Relaxed structures from a DFT study of AlN (P63mc); wurtzite structure, in compression along [2-1-10]

They can include metastable forms, forms that only their symmetry keeps from distorting, and reference structures, such as a clean host or a free molecule. Many lattices were held, and may come from another functional.

The crystal (AlN), relaxed in r2SCAN with its compressive strain held at 0.8% and its other strains free:
{"group": "Cmc2_1", "cell": {"a": 3.08, "b": 5.39, "c": 4.983}, "sites": [["Al", "4a", 0, 0.1663, 0.4981], ["N", "4a", 0, 0.1657, 0.8789]]}

The crystal (AlN), relaxed in r2SCAN with its compressive strain held at 2% and its other strains free:
{"group": "Cmc2_1", "cell": {"a": 3.043, "b": 5.409, "c": 4.994}, "sites": [["Al", "4a", 0, 0.166, 0.4986], ["N", "4a", 0, 0.1642, 0.8784]]}

The crystal (AlN), relaxed in r2SCAN with its compressive strain held at 4% and its other strains free:
{"group": "Cmc2_1", "cell": {"a": 2.981, "b": 5.437, "c": 5.01}, "sites": [["Al", "4a", 0, 0.1653, 0.4996], ["N", "4a", 0, 0.1618, 0.8774]]}

The crystal (AlN), relaxed in r2SCAN with its compressive strain held at 6% and its other strains free:
{"group": "Cmc2_1", "cell": {"a": 2.919, "b": 5.465, "c": 5.026}, "sites": [["Al", "4a", 0, 0.1644, 0.5005], ["N", "4a", 0, 0.1596, 0.8765]]}

The crystal (AlN), relaxed in r2SCAN with its compressive strain held at 8% and its other strains free:
{"group": "Cmc2_1", "cell": {"a": 2.856, "b": 5.491, "c": 5.041}, "sites": [["Al", "4a", 0, 0.3367, 0.0014], ["N", "4a", 0, 0.3423, 0.3756]]}

The crystal (AlN), relaxed in r2SCAN with its compressive strain held at 10% and its other strains free:
{"group": "Cmc2_1", "cell": {"a": 2.794, "b": 5.517, "c": 5.054}, "sites": [["Al", "4a", 0, 0.3376, 0.0023], ["N", "4a", 0, 0.3445, 0.3747]]}

The crystal (AlN), relaxed in r2SCAN with its compressive strain held at 12% and its other strains free:
{"group": "Cmc2_1", "cell": {"a": 2.732, "b": 5.539, "c": 5.065}, "sites": [["Al", "4a", 0, 0.1614, 0.5032], ["N", "4a", 0, 0.1537, 0.8738]]}

The crystal (AlN), relaxed in r2SCAN with its compressive strain held at 14% and its other strains free:
{"group": "Cmc2_1", "cell": {"a": 2.67, "b": 5.567, "c": 5.078}, "sites": [["Al", "4a", 0, 0.1603, 0.5042], ["N", "4a", 0, 0.1515, 0.8728]]}

The crystal (AlN), relaxed in r2SCAN with its compressive strain held at 16% and its other strains free:
{"group": "Cmc2_1", "cell": {"a": 2.608, "b": 5.584, "c": 5.086}, "sites": [["Al", "4a", 0, 0.1593, 0.5051], ["N", "4a", 0, 0.1499, 0.8719]]}

The crystal (AlN), relaxed in r2SCAN with its compressive strain held at 18% and its other strains free:
{"group": "Cmc2_1", "cell": {"a": 2.546, "b": 5.612, "c": 5.098}, "sites": [["Al", "4a", 0, 0.3421, 0.0061], ["N", "4a", 0, 0.3523, 0.3709]]}

The crystal (AlN), relaxed in r2SCAN with its compressive strain held at 20% and its other strains free:
{"group": "Cmc2_1", "cell": {"a": 2.484, "b": 5.62, "c": 5.1}, "sites": [["Al", "4a", 0, 0.3429, 0.0067], ["N", "4a", 0, 0.3533, 0.3703]]}

The crystal (AlN), relaxed in r2SCAN with its compressive strain held at 22% and its other strains free:
{"group": "Cmc2_1", "cell": {"a": 2.422, "b": 5.643, "c": 5.109}, "sites": [["Al", "4a", 0, 0.3443, 0.0077], ["N", "4a", 0, 0.3553, 0.3693]]}

The crystal (AlN), relaxed in r2SCAN with its compressive strain held at 24% and its other strains free:
{"group": "Cmc2_1", "cell": {"a": 2.36, "b": 5.656, "c": 5.114}, "sites": [["Al", "4a", 0, 0.1546, 0.5085], ["N", "4a", 0, 0.1436, 0.8685]]}

The crystal (AlN), relaxed in r2SCAN with its compressive strain held at 26% and its other strains free:
{"group": "Cmc2_1", "cell": {"a": 2.298, "b": 5.676, "c": 5.12}, "sites": [["Al", "4a", 0, 0.153, 0.5095], ["N", "4a", 0, 0.1417, 0.8675]]}

The crystal (AlN), relaxed in r2SCAN with its compressive strain held at 28% and its other strains free, with forces of up to 0.12 eV/Å left:
{"group": "Cmc2_1", "cell": {"a": 2.235, "b": 5.684, "c": 5.128}, "sites": [["Al", "4a", 0, 0.1519, 0.5102], ["N", "4a", 0, 0.141, 0.8668]]}

The crystal (AlN), relaxed in r2SCAN with its compressive strain held at 30% and its other strains free:
{"group": "Cmc2_1", "cell": {"a": 2.173, "b": 5.736, "c": 5.308}, "sites": [["Al", "4a", 0, 0.1469, 0.5146], ["N", "4a", 0, 0.14, 0.8624]]}

The crystal (AlN), relaxed in r2SCAN with its compressive strain held at 29.5% and its other strains free, with forces of up to 0.11 eV/Å left:
{"group": "Cmc2_1", "cell": {"a": 2.189, "b": 5.708, "c": 5.199}, "sites": [["Al", "4a", 0, 0.149, 0.5122], ["N", "4a", 0, 0.1406, 0.8648]]}

The crystal (AlN), relaxed in r2SCAN with its compressive strain held at 29% and its other strains free:
{"group": "Cmc2_1", "cell": {"a": 2.204, "b": 5.702, "c": 5.176}, "sites": [["Al", "4a", 0, 0.35, 0.0116], ["N", "4a", 0, 0.3596, 0.3654]]}

The crystal (AlN), relaxed in r2SCAN with its compressive strain held at 29.5% and its other strains free:
{"group": "Cmc2_1", "cell": {"a": 2.189, "b": 5.711, "c": 5.233}, "sites": [["Al", "4a", 0, 0.1491, 0.5133], ["N", "4a", 0, 0.14, 0.8637]]}

The crystal (AlN), relaxed in PBEsol with its compressive strain held at 0.8% and its other strains free:
{"group": "Cmc2_1", "cell": {"a": 3.089, "b": 5.407, "c": 4.993}, "sites": [["Al", "4a", 0, 0.1663, 0.4979], ["N", "4a", 0, 0.1657, 0.8791]]}

The crystal (AlN), relaxed in PBEsol with its compressive strain held at 2% and its other strains free:
{"group": "Cmc2_1", "cell": {"a": 3.052, "b": 5.426, "c": 5.005}, "sites": [["Al", "4a", 0, 0.1659, 0.4985], ["N", "4a", 0, 0.1641, 0.8785]]}

The crystal (AlN), relaxed in PBEsol with its compressive strain held at 4% and its other strains free:
{"group": "Cmc2_1", "cell": {"a": 2.99, "b": 5.455, "c": 5.024}, "sites": [["Al", "4a", 0, 0.1649, 0.4996], ["N", "4a", 0, 0.1619, 0.8774]]}

The crystal (AlN), relaxed in PBEsol with its compressive strain held at 6% and its other strains free:
{"group": "Cmc2_1", "cell": {"a": 2.927, "b": 5.486, "c": 5.038}, "sites": [["Al", "4a", 0, 0.1644, 0.5005], ["N", "4a", 0, 0.1592, 0.8765]]}

The crystal (AlN), relaxed in PBEsol with its compressive strain held at 8% and its other strains free:
{"group": "Cmc2_1", "cell": {"a": 2.865, "b": 5.514, "c": 5.053}, "sites": [["Al", "4a", 0, 0.1635, 0.5014], ["N", "4a", 0, 0.1569, 0.8756]]}

The crystal (AlN), relaxed in PBEsol with its compressive strain held at 10% and its other strains free:
{"group": "Cmc2_1", "cell": {"a": 2.803, "b": 5.541, "c": 5.067}, "sites": [["Al", "4a", 0, 0.1627, 0.5024], ["N", "4a", 0, 0.1547, 0.8746]]}

The crystal (AlN), relaxed in PBEsol with its compressive strain held at 12% and its other strains free:
{"group": "Cmc2_1", "cell": {"a": 2.741, "b": 5.562, "c": 5.084}, "sites": [["Al", "4a", 0, 0.1611, 0.5035], ["N", "4a", 0, 0.1534, 0.8735]]}

The crystal (AlN), relaxed in PBEsol with its compressive strain held at 14% and its other strains free:
{"group": "Cmc2_1", "cell": {"a": 2.678, "b": 5.588, "c": 5.095}, "sites": [["Al", "4a", 0, 0.1603, 0.5044], ["N", "4a", 0, 0.1511, 0.8726]]}

The crystal (AlN), relaxed in PBEsol with its compressive strain held at 16% and its other strains free:
{"group": "Cmc2_1", "cell": {"a": 2.616, "b": 5.607, "c": 5.105}, "sites": [["Al", "4a", 0, 0.159, 0.5053], ["N", "4a", 0, 0.1496, 0.8717]]}

The crystal (AlN), relaxed in PBEsol with its compressive strain held at 18% and its other strains free:
{"group": "Cmc2_1", "cell": {"a": 2.554, "b": 5.636, "c": 5.118}, "sites": [["Al", "4a", 0, 0.1578, 0.5063], ["N", "4a", 0, 0.1472, 0.8707]]}

The crystal (AlN), relaxed in PBEsol with its compressive strain held at 20% and its other strains free:
{"group": "Cmc2_1", "cell": {"a": 2.491, "b": 5.651, "c": 5.125}, "sites": [["Al", "4a", 0, 0.1566, 0.5071], ["N", "4a", 0, 0.146, 0.8699]]}

The crystal (AlN), relaxed in PBEsol with its compressive strain held at 22% and its other strains free:
{"group": "Cmc2_1", "cell": {"a": 2.429, "b": 5.669, "c": 5.132}, "sites": [["Al", "4a", 0, 0.1553, 0.508], ["N", "4a", 0, 0.1445, 0.869]]}

The crystal (AlN), relaxed in PBEsol with its compressive strain held at 24% and its other strains free:
{"group": "Cmc2_1", "cell": {"a": 2.367, "b": 5.683, "c": 5.138}, "sites": [["Al", "4a", 0, 0.1541, 0.5088], ["N", "4a", 0, 0.1433, 0.8682]]}

The crystal (AlN), relaxed in PBEsol with its compressive strain held at 26% and its other strains free:
{"group": "Cmc2_1", "cell": {"a": 2.305, "b": 5.703, "c": 5.149}, "sites": [["Al", "4a", 0, 0.1525, 0.5099], ["N", "4a", 0, 0.1416, 0.8671]]}

The crystal (AlN), relaxed in PBEsol with its compressive strain held at 28% and its other strains free:
{"group": "Cmc2_1", "cell": {"a": 2.242, "b": 5.722, "c": 5.216}, "sites": [["Al", "4a", 0, 0.1499, 0.5122], ["N", "4a", 0, 0.141, 0.8648]]}

The crystal (AlN), relaxed in PBEsol with its compressive strain held at 30% and its other strains free:
{"group": "Cmc2_1", "cell": {"a": 2.18, "b": 5.791, "c": 5.501}, "sites": [["Al", "4a", 0, 0.143, 0.5174], ["N", "4a", 0, 0.1426, 0.8596]]}

The crystal (AlN), relaxed in PBEsol with its compressive strain held at 29% and its other strains free:
{"group": "Cmc2_1", "cell": {"a": 2.211, "b": 5.75, "c": 5.337}, "sites": [["Al", "4a", 0, 0.147, 0.5147], ["N", "4a", 0, 0.1409, 0.8623]]}

The crystal (AlN), relaxed in PBEsol with its compressive strain held at 28.5% and its other strains free:
{"group": "Cmc2_1", "cell": {"a": 2.227, "b": 5.736, "c": 5.265}, "sites": [["Al", "4a", 0, 0.1484, 0.5132], ["N", "4a", 0, 0.1408, 0.8638]]}

The crystal (AlN), relaxed in PBEsol with its compressive strain held at 27.62% and its other strains free:
{"group": "Cmc2_1", "cell": {"a": 2.254, "b": 5.718, "c": 5.207}, "sites": [["Al", "4a", 0, 0.1503, 0.5117], ["N", "4a", 0, 0.1414, 0.8653]]}

The crystal (AlN), relaxed in RPBE with its compressive strain held at 0.8% and its other strains free:
{"group": "Cmc2_1", "cell": {"a": 3.121, "b": 5.461, "c": 5.052}, "sites": [["Al", "4a", 0, 0.3336, 0.9981], ["N", "4a", 0, 0.3343, 0.3789]]}

The crystal (AlN), relaxed in RPBE with its compressive strain held at 2% and its other strains free:
{"group": "Cmc2_1", "cell": {"a": 3.083, "b": 5.479, "c": 5.064}, "sites": [["Al", "4a", 0, 0.334, 0.9987], ["N", "4a", 0, 0.3358, 0.3783]]}

The crystal (AlN), relaxed in RPBE with its compressive strain held at 4% and its other strains free:
{"group": "Cmc2_1", "cell": {"a": 3.02, "b": 5.507, "c": 5.081}, "sites": [["Al", "4a", 0, 0.3348, 0.9996], ["N", "4a", 0, 0.338, 0.3774]]}

The crystal (AlN), relaxed in RPBE with its compressive strain held at 6% and its other strains free:
{"group": "Cmc2_1", "cell": {"a": 2.957, "b": 5.536, "c": 5.095}, "sites": [["Al", "4a", 0, 0.3353, 0.0005], ["N", "4a", 0, 0.3406, 0.3765]]}

The crystal (AlN), relaxed in RPBE with its compressive strain held at 8% and its other strains free:
{"group": "Cmc2_1", "cell": {"a": 2.894, "b": 5.563, "c": 5.109}, "sites": [["Al", "4a", 0, 0.336, 0.0014], ["N", "4a", 0, 0.3428, 0.3756]]}

The crystal (AlN), relaxed in RPBE with its compressive strain held at 10% and its other strains free:
{"group": "Cmc2_1", "cell": {"a": 2.831, "b": 5.588, "c": 5.122}, "sites": [["Al", "4a", 0, 0.3368, 0.0023], ["N", "4a", 0, 0.3451, 0.3747]]}

The crystal (AlN), relaxed in RPBE with its compressive strain held at 12% and its other strains free:
{"group": "Cmc2_1", "cell": {"a": 2.768, "b": 5.611, "c": 5.137}, "sites": [["Al", "4a", 0, 0.3384, 0.0033], ["N", "4a", 0, 0.3465, 0.3737]]}

The crystal (AlN), relaxed in RPBE with its compressive strain held at 14% and its other strains free:
{"group": "Cmc2_1", "cell": {"a": 2.705, "b": 5.635, "c": 5.147}, "sites": [["Al", "4a", 0, 0.3392, 0.0042], ["N", "4a", 0, 0.3486, 0.3728]]}

The crystal (AlN), relaxed in RPBE with its compressive strain held at 16% and its other strains free:
{"group": "Cmc2_1", "cell": {"a": 2.642, "b": 5.655, "c": 5.157}, "sites": [["Al", "4a", 0, 0.3403, 0.0051], ["N", "4a", 0, 0.3503, 0.3719]]}

The crystal (AlN), relaxed in RPBE with its compressive strain held at 18% and its other strains free:
{"group": "Cmc2_1", "cell": {"a": 2.58, "b": 5.68, "c": 5.166}, "sites": [["Al", "4a", 0, 0.3415, 0.0061], ["N", "4a", 0, 0.3524, 0.3709]]}

The crystal (AlN), relaxed in RPBE with its compressive strain held at 20% and its other strains free, with forces of up to 0.10 eV/Å left:
{"group": "Cmc2_1", "cell": {"a": 2.517, "b": 5.69, "c": 5.173}, "sites": [["Al", "4a", 0, 0.3425, 0.0068], ["N", "4a", 0, 0.3533, 0.3702]]}

The crystal (AlN), relaxed in RPBE with its compressive strain held at 22% and its other strains free:
{"group": "Cmc2_1", "cell": {"a": 2.454, "b": 5.716, "c": 5.183}, "sites": [["Al", "4a", 0, 0.156, 0.5079], ["N", "4a", 0, 0.1445, 0.8691]]}

The crystal (AlN), relaxed in RPBE with its compressive strain held at 24% and its other strains free, with forces of up to 0.10 eV/Å left:
{"group": "Cmc2_1", "cell": {"a": 2.391, "b": 5.728, "c": 5.188}, "sites": [["Al", "4a", 0, 0.345, 0.0086], ["N", "4a", 0, 0.3565, 0.3684]]}

The crystal (AlN), relaxed in RPBE with its compressive strain held at 26% and its other strains free, with forces of up to 0.11 eV/Å left:
{"group": "Cmc2_1", "cell": {"a": 2.328, "b": 5.756, "c": 5.198}, "sites": [["Al", "4a", 0, 0.153, 0.5098], ["N", "4a", 0, 0.1411, 0.8672]]}

The crystal (AlN), relaxed in RPBE with its compressive strain held at 30% and its other strains free:
{"group": "Cmc2_1", "cell": {"a": 2.202, "b": 5.854, "c": 5.518}, "sites": [["Al", "4a", 0, 0.1445, 0.5165], ["N", "4a", 0, 0.1418, 0.8605]]}

The crystal (AlN), relaxed in RPBE with its compressive strain held at 29% and its other strains free:
{"group": "Cmc2_1", "cell": {"a": 2.233, "b": 5.8, "c": 5.335}, "sites": [["Al", "4a", 0, 0.3514, 0.0134], ["N", "4a", 0, 0.3594, 0.3636]]}

The crystal (AlN), relaxed in RPBE with its compressive strain held at 28% and its other strains free:
{"group": "Cmc2_1", "cell": {"a": 2.265, "b": 5.776, "c": 5.249}, "sites": [["Al", "4a", 0, 0.1506, 0.5114], ["N", "4a", 0, 0.141, 0.8656]]}
